Relaxed structures: Au on InGaAs2(110)

The contact is strained to fit the semiconductor's face, in one or more orientations, and the learned potential PET-MAD chose the terminations. DFT then relaxed each cell, with the semiconductor's middle held.

A periodic cell with two interfaces (As22Au36Ga12In12), relaxed in r2SCAN:
82
Lattice="4.1541 5.9201 0 -4.1541 5.9201 0 2.0681 1.972 37.0009" pbc="T T T"
Ga 0 5.92 1.038
Ga 4.154 5.92 1.038
As -2.077 7.283 1.038
As 2.077 7.283 1.038
In 2.077 2.96 3.116
As 0 4.557 3.116
In 2.077 8.88 3.116
As 0 10.477 3.116
Ga 0 5.92 5.193
Ga 4.154 5.92 5.193
As -2.077 7.283 5.193
As 2.077 7.283 5.193
As 0.048 4.532 7.22
In 2.076 8.951 7.226
As -0.05 10.452 7.22
In 2.076 2.863 7.358
Ga 0.103 5.903 9.246
Ga 4.05 5.903 9.245
As 2.076 7.421 9.342
As -2.078 7.117 9.468
As 0.818 4.801 11.39
As 3.333 4.802 11.391
In 2.073 7.883 12
In -2.078 7.703 12.057
Au -0.012 3.29 13.306
Au 0.031 6.293 13.303
Au 4.118 6.297 13.303
Au 0.009 9.211 13.306
Au 2.074 10.73 14.698
Au 2.075 4.768 14.832
Au -2.079 7.712 14.852
Au 2.075 7.815 14.875
Au 0.007 3.322 16.239
Au 0.01 6.264 16.196
Au 4.139 6.264 16.197
Au -0.011 9.242 16.239
Au 2.075 4.794 17.71
Au -2.079 7.733 17.673
Au 2.075 7.757 17.691
Au 2.075 10.705 17.651
Au -0.009 3.322 19.094
Au -0.008 6.244 19.082
Au 4.158 6.243 19.082
Au 0.005 9.242 19.094
Au 2.075 7.74 20.519
Au -2.079 7.755 20.508
Au 2.075 4.776 20.586
Au 2.075 10.69 20.568
Au -0.01 6.241 21.92
Au 4.159 6.24 21.92
Au -0.002 3.317 22.019
Au -0.003 9.237 22.02
Au -2.081 7.742 23.309
Au 2.074 7.735 23.312
Au 2.075 4.718 23.532
Au 2.077 10.651 23.509
Au -0.005 6.271 24.745
Au 4.156 6.27 24.745
Au 0.001 9.256 25.152
Au 4.158 9.256 25.153
Ga -2.074 7.821 25.857
Ga 2.08 7.803 25.853
In -0.004 4.845 27.397
In -0.005 10.765 27.397
As 2.073 12.37 27.848
As 2.073 6.447 27.854
As -0.005 9.296 29.671
As 4.148 9.297 29.671
Ga -2.083 7.933 29.797
Ga 2.072 7.934 29.798
In -0.009 4.932 31.808
As 2.068 6.529 31.808
In -0.009 10.852 31.808
As 2.068 12.45 31.808
Ga -2.086 7.892 33.885
Ga 2.068 7.892 33.885
As -0.009 9.255 33.885
As 4.145 9.255 33.885
In -0.009 4.932 35.962
As 2.068 6.529 35.962
In -0.009 10.852 35.962
As 2.068 12.45 35.962

A periodic cell with two interfaces (As39Au52Ga19In22), relaxed in r2SCAN:
132
Lattice="4.1541 5.9201 0 -8.3083 5.9201 0 -3.8652 -0.4772 40.5632" pbc="T T T"
Ga -8.308 5.92 1.038
Ga -4.154 5.92 1.038
Ga 0 5.92 1.038
As -6.231 7.283 1.038
As -2.077 7.283 1.038
As 2.077 7.283 1.038
In -2.077 2.96 3.116
As -4.154 4.557 3.116
As 0 4.557 3.116
In -6.231 8.88 3.116
In -2.077 8.88 3.116
As -4.154 10.477 3.116
As -2.077 1.363 5.193
Ga -8.308 5.92 5.193
Ga -4.154 5.92 5.193
Ga 0 5.92 5.193
As -6.231 7.283 5.193
As -2.077 7.283 5.193
As -4.15 4.539 7.216
As -4.174 10.449 7.236
In -2.055 2.962 7.276
As 0.012 4.575 7.298
In -6.254 8.842 7.344
In -2.084 8.884 7.269
Ga -4.199 5.918 9.241
Ga -8.289 5.836 9.322
Ga -0.007 6.002 9.335
As -2.126 7.3 9.342
As -2.017 1.356 9.352
As -6.275 7.258 9.473
As -4.136 4.55 11.255
As -4.242 10.205 11.289
In -1.991 3.031 11.388
In -1.942 8.72 11.587
As -0.276 5.149 11.709
In -5.959 8.096 12.033
Au 2.081 5.12 12.608
Au -4.341 6.011 13.248
Au -0.043 2.847 13.382
Au -7.118 4.849 13.405
Au -1.439 6.729 13.363
Au -2.826 1.806 13.63
Au -4.963 3.356 14.705
Au -6.275 7.409 14.742
Au -3.499 8.255 14.725
Au -2.231 4.329 14.805
Au -9.019 6.309 14.843
Au 0.594 5.288 14.977
Au -6.963 4.819 16.231
Au -4.263 5.828 16.209
Au -5.561 9.772 16.187
Au -0.052 2.842 16.311
Au -1.493 6.775 16.275
Au -2.876 1.88 16.394
Au -4.942 3.381 17.7
Au -2.175 4.346 17.72
Au -9.068 6.282 17.722
Au -6.28 7.301 17.677
Au -3.542 8.293 17.689
Au 0.616 5.307 17.76
Au -7.02 4.847 19.136
Au -1.48 6.841 19.132
Au -5.607 9.726 19.136
Au -2.814 1.875 19.171
Au -0.072 2.82 19.154
Au -4.236 5.83 19.151
Au 0.62 5.299 20.543
Au -4.95 3.397 20.578
Au -2.175 4.352 20.601
Au -6.281 7.251 20.634
Au -3.535 8.29 20.587
Au -9.075 6.244 20.653
Au -2.894 1.86 21.961
Au -0.075 2.732 21.966
Au -1.46 6.77 21.98
Au -6.954 4.863 22.097
Au -4.226 5.865 22.12
Au -5.574 9.655 22.068
Au 0.615 5.076 23.342
Au -4.909 3.389 23.502
Au -2.186 4.288 23.519
Au -3.485 8.333 23.516
In -9.137 6.047 23.625
Au -6.114 7.397 23.792
Au -2.855 1.711 24.773
Au -1.566 6.858 24.835
Au -8.448 8.515 24.779
Au -7.006 4.96 24.969
Au -4.179 5.825 25.151
Ga 0.3 5.535 25.79
In -5.771 8.005 26.502
As -8.053 3.972 27
In -5.88 2.479 27.056
In -1.816 2.627 27.107
As -3.895 4.243 27.097
As -7.779 9.782 27.444
As -5.962 6.824 28.966
Ga -7.998 5.392 29.064
As -10.073 6.81 29.105
Ga -3.895 5.476 29.2
As -1.769 6.789 29.159
Ga 0.311 5.477 29.344
In -5.939 8.383 31.1
In -5.936 2.502 31.205
In -1.779 2.484 31.195
As -8.023 4.085 31.183
As -3.855 4.092 31.244
As -8.001 9.988 31.33
As -5.939 6.825 33.244
Ga -8.013 5.437 33.278
Ga -3.867 5.453 33.305
Ga 0.294 5.468 33.342
As -10.087 6.814 33.288
As -1.788 6.82 33.29
In -5.942 2.483 35.37
In -1.788 2.483 35.37
As -8.019 4.08 35.37
As -3.865 4.08 35.37
In -5.942 8.403 35.37
As -8.019 10 35.37
Ga -8.019 5.443 37.448
Ga -3.865 5.443 37.448
Ga 0.289 5.443 37.448
As -10.096 6.806 37.448
As -5.942 6.806 37.448
As -1.788 6.806 37.448
In -5.942 2.483 39.525
In -1.788 2.483 39.525
As -8.019 4.08 39.525
As -3.865 4.08 39.525
In -5.942 8.403 39.525
As -8.019 10 39.525

A periodic cell with two interfaces (As52Au84Ga24In28), relaxed in r2SCAN:
188
Lattice="8.3083 0 0 0 11.8402 0 -2.0942 -1.9705 42.3542" pbc="T T T"
Ga 0 0 1.038
Ga 4.154 0 1.038
As 2.077 1.363 1.038
As 6.231 1.363 1.038
Ga 0 5.92 1.038
Ga 4.154 5.92 1.038
As 2.077 7.283 1.038
As 6.231 7.283 1.038
In 2.077 2.96 3.116
In 6.231 2.96 3.116
As 0 4.557 3.116
As 4.154 4.557 3.116
In 2.077 8.88 3.116
In 6.231 8.88 3.116
As 0 10.477 3.116
As 4.154 10.477 3.116
Ga 0 0 5.193
Ga 4.154 0 5.193
As 2.077 1.363 5.193
As 6.231 1.363 5.193
Ga 0 5.92 5.193
Ga 4.154 5.92 5.193
As 2.077 7.283 5.193
As 6.231 7.283 5.193
In 2.088 2.96 7.28
In 6.242 2.96 7.28
As 0.016 4.554 7.261
As 4.171 4.554 7.261
In 2.062 8.881 7.279
In 6.216 8.881 7.279
As -0.021 10.475 7.261
As 4.133 10.475 7.261
Ga -0.09 -0.01 9.338
Ga 4.064 -0.01 9.338
As 1.988 1.34 9.347
As 6.142 1.34 9.347
Ga 0.084 5.91 9.337
Ga 4.238 5.91 9.337
As 2.16 7.261 9.345
As 6.314 7.261 9.345
In 2.005 2.899 11.433
In 6.16 2.899 11.433
As -0.135 4.593 11.418
As 4.02 4.592 11.418
In 2.138 8.817 11.434
In 6.293 8.817 11.434
As 0.125 10.511 11.419
As 4.279 10.511 11.419
Au 0.927 -0.057 13.53
Au 5.081 -0.057 13.53
Au 3.217 5.861 13.531
Au 7.371 5.861 13.531
Au 3 1.778 13.735
Au 7.155 1.778 13.735
Au 1.145 7.697 13.735
Au 5.299 7.697 13.735
Au 1.002 3.788 13.881
Au 5.156 3.788 13.881
Au 3.143 9.708 13.88
Au 7.298 9.708 13.88
Au 3.085 -0.169 15.892
Au 7.239 -0.169 15.892
Au 0.991 1.746 15.857
Au 5.145 1.746 15.857
Au 3.1 3.794 15.899
Au 7.254 3.794 15.898
Au 1.066 5.752 15.893
Au 5.22 5.752 15.893
Au 3.16 7.667 15.857
Au 7.314 7.667 15.857
Au 1.05 9.714 15.898
Au 5.204 9.714 15.898
Au 1.029 -0.176 18.031
Au 5.183 -0.176 18.031
Au 3.108 1.791 18.022
Au 7.262 1.791 18.022
Au 1.039 3.746 18.003
Au 5.193 3.746 18.003
Au 3.126 5.744 18.031
Au 7.28 5.744 18.031
Au 1.047 7.712 18.022
Au 5.201 7.712 18.022
Au 3.116 9.667 18.003
Au 7.27 9.667 18.003
Au 3.11 -0.184 20.137
Au 7.264 -0.184 20.137
Au 3.12 3.762 20.143
Au 7.274 3.762 20.143
Au 1.049 5.737 20.137
Au 5.204 5.737 20.137
Au 1.039 9.682 20.143
Au 5.194 9.682 20.143
Au 1.035 1.793 20.16
Au 5.189 1.793 20.16
Au 3.125 7.714 20.16
Au 7.279 7.714 20.16
Au 1.031 -0.178 22.275
Au 5.186 -0.178 22.275
Au -1.043 1.78 22.286
Au 3.111 1.78 22.286
Au 1.048 3.779 22.258
Au 5.202 3.779 22.258
Au -1.025 5.743 22.274
Au 3.129 5.743 22.274
Au 1.049 7.701 22.287
Au 5.204 7.701 22.287
Au -1.041 9.698 22.259
Au 3.113 9.698 22.259
Au -1.084 -0.214 24.431
Au 3.071 -0.214 24.431
Au 1.027 1.836 24.387
Au 5.181 1.836 24.387
Au -1.005 3.79 24.397
Au 3.15 3.79 24.397
Au 1.088 5.707 24.431
Au 5.242 5.707 24.431
Au -1.023 7.758 24.391
Au 3.131 7.758 24.391
Au 1.009 9.71 24.4
Au 5.163 9.71 24.4
Au -1.076 1.825 26.407
Au 3.079 1.825 26.407
Au 1.077 7.743 26.413
Au 5.231 7.743 26.413
Au 0.929 -0.174 26.553
Au 5.083 -0.174 26.553
Au -0.929 5.743 26.551
Au 3.225 5.743 26.551
Au 1.145 3.904 26.742
Au 5.3 3.904 26.742
Au -1.147 9.828 26.743
Au 3.007 9.828 26.743
In -0.076 0.951 28.85
In 4.079 0.951 28.85
As 1.936 2.646 28.866
As 6.09 2.646 28.866
In 0.06 6.872 28.85
In 4.214 6.872 28.85
As 2.205 8.569 28.864
As 6.359 8.569 28.864
As -0.096 -0.611 30.934
As 4.058 -0.611 30.934
Ga 2.152 3.959 30.946
Ga 6.306 3.959 30.946
As 0.075 5.309 30.934
As 4.229 5.309 30.934
Ga 1.981 9.879 30.946
Ga 6.135 9.879 30.946
In 0.003 1.009 32.996
In 4.157 1.009 32.996
As 2.085 2.6 33.02
As 6.239 2.6 33.02
In -0.028 6.929 32.996
In 4.126 6.929 32.996
As 2.044 8.52 33.019
As 6.198 8.52 33.019
As -0.011 -0.599 35.076
As 4.144 -0.599 35.076
Ga 2.062 3.958 35.091
Ga 6.216 3.958 35.091
As -0.018 5.321 35.076
As 4.136 5.321 35.076
Ga 2.064 9.878 35.091
Ga 6.218 9.878 35.091
In -0.017 0.99 37.162
In 4.137 0.99 37.162
As 2.06 2.587 37.162
As 6.214 2.587 37.162
In -0.017 6.91 37.162
In 4.137 6.91 37.162
As 2.06 8.507 37.162
As 6.214 8.507 37.162
As -0.017 -0.608 39.239
As 4.137 -0.608 39.239
Ga 2.06 3.95 39.239
Ga 6.214 3.95 39.239
As -0.017 5.312 39.239
As 4.137 5.312 39.239
Ga 2.06 9.87 39.239
Ga 6.214 9.87 39.239
In -0.017 0.99 41.316
In 4.137 0.99 41.316
As 2.06 2.587 41.316
As 6.214 2.587 41.316
In -0.017 6.91 41.316
In 4.137 6.91 41.316
As 2.06 8.507 41.316
As 6.214 8.507 41.316

A periodic cell with two interfaces (As39Au53Ga18In21), relaxed in r2SCAN:
131
Lattice="0 5.9201 0 -12.4624 0 0 -5.3898 1.4488 40.0891" pbc="T T T"
As -10.385 1.363 1.038
As -6.231 1.363 1.038
As -2.077 1.363 1.038
Ga -12.462 5.92 1.038
Ga -8.308 5.92 1.038
Ga -4.154 5.92 1.038
In -10.385 2.96 3.116
In -6.231 2.96 3.116
In -2.077 2.96 3.116
As -12.462 4.557 3.116
As -8.308 4.557 3.116
As -4.154 4.557 3.116
As -10.385 1.363 5.193
As -6.231 1.363 5.193
As -2.077 1.363 5.193
Ga -12.462 5.92 5.193
Ga -8.308 5.92 5.193
Ga -4.154 5.92 5.193
As -8.299 4.512 7.194
In -6.203 2.944 7.302
In -2.096 2.932 7.328
In -10.401 2.956 7.29
As -12.487 4.545 7.251
As -4.145 4.571 7.287
Ga -8.281 5.88 9.222
As -10.37 1.317 9.348
Ga -12.484 5.918 9.31
As -6.243 1.374 9.402
Ga -4.163 5.925 9.38
As -2.087 1.39 9.493
As -8.263 4.471 11.23
As -12.422 4.514 11.359
In -10.337 2.908 11.52
As -4.27 4.561 11.475
In -6.265 2.791 11.714
In -2.083 2.936 11.709
Au -11.198 0.508 12.527
Au -8.291 0.475 12.79
Au -5.407 0.488 12.975
Au -3.186 4.911 13.907
Au -3.19 1.902 13.967
Au -12.876 2.073 14.125
Au -12.827 4.95 14.19
Au -9.945 2.147 14.366
Au -6.988 2.153 14.562
Au -9.908 4.933 14.592
Au -7.019 4.944 14.868
Au -4.815 3.48 15.854
Au -4.809 6.443 15.903
Au -14.398 3.495 16.1
Au -14.377 6.397 16.116
Au -11.541 3.478 16.385
Au -11.52 6.481 16.363
Au -8.625 3.438 16.64
Au -8.621 6.518 16.636
Au -6.381 2.021 17.769
Au -6.408 4.968 17.781
Au -3.503 2.011 18.024
Au -3.513 4.95 18.046
Au -13.103 2.01 18.286
Au -13.084 4.963 18.311
Au -10.188 4.978 18.541
Au -10.213 2.027 18.576
Au -7.954 3.499 19.648
Au -7.977 6.469 19.653
Au -5.098 6.459 19.925
Au -5.095 3.511 19.987
Au -14.701 3.486 20.199
Au -14.697 6.437 20.182
Au -11.774 6.461 20.43
Au -11.785 3.504 20.485
Au -9.52 4.962 21.543
Au -9.507 2.077 21.561
Au -6.647 2.051 21.883
Au -6.638 5.036 21.881
Au -3.842 1.981 22.102
Au -3.82 5.019 22.161
Au -13.405 2.001 22.292
Au -13.391 4.969 22.369
Au -11.139 6.433 23.288
Au -11.145 3.634 23.518
Au -8.208 6.457 23.724
Au -8.174 3.578 23.82
Au -5.424 0.916 24.24
Au -15.076 3.391 24.195
Au -5.408 3.731 24.186
Au -15.02 6.412 24.301
Au -12.762 2.041 25.132
Au -9.881 1.997 25.349
In -11.586 4.296 26.345
In -7.476 4.332 26.364
In -15.807 4.468 26.548
As -13.61 6.04 26.627
As -5.446 6.016 26.599
As -9.554 5.938 26.796
As -15.758 2.806 28.594
As -7.491 2.824 28.569
As -11.606 2.86 28.642
Ga -13.66 1.468 28.704
Ga -5.411 1.488 28.657
Ga -9.561 1.449 28.779
In -15.773 4.415 30.691
In -11.62 4.426 30.732
In -7.459 4.42 30.67
As -5.385 6.024 30.72
As -13.699 6.016 30.765
As -9.537 6.009 30.824
Ga -13.703 1.46 32.83
Ga -5.391 1.452 32.816
As -15.78 2.826 32.796
As -11.623 2.821 32.815
As -7.457 2.835 32.787
Ga -9.534 1.473 32.853
In -15.775 4.409 34.896
In -11.621 4.409 34.896
In -7.467 4.409 34.896
As -13.698 6.006 34.896
As -9.544 6.006 34.896
As -5.39 6.006 34.896
Ga -13.698 1.449 36.974
Ga -9.544 1.449 36.974
Ga -5.39 1.449 36.974
As -15.775 2.811 36.974
As -11.621 2.811 36.974
As -7.467 2.811 36.974
In -15.775 4.409 39.051
In -11.621 4.409 39.051
In -7.467 4.409 39.051
As -13.698 6.006 39.051
As -9.544 6.006 39.051
As -5.39 6.006 39.051
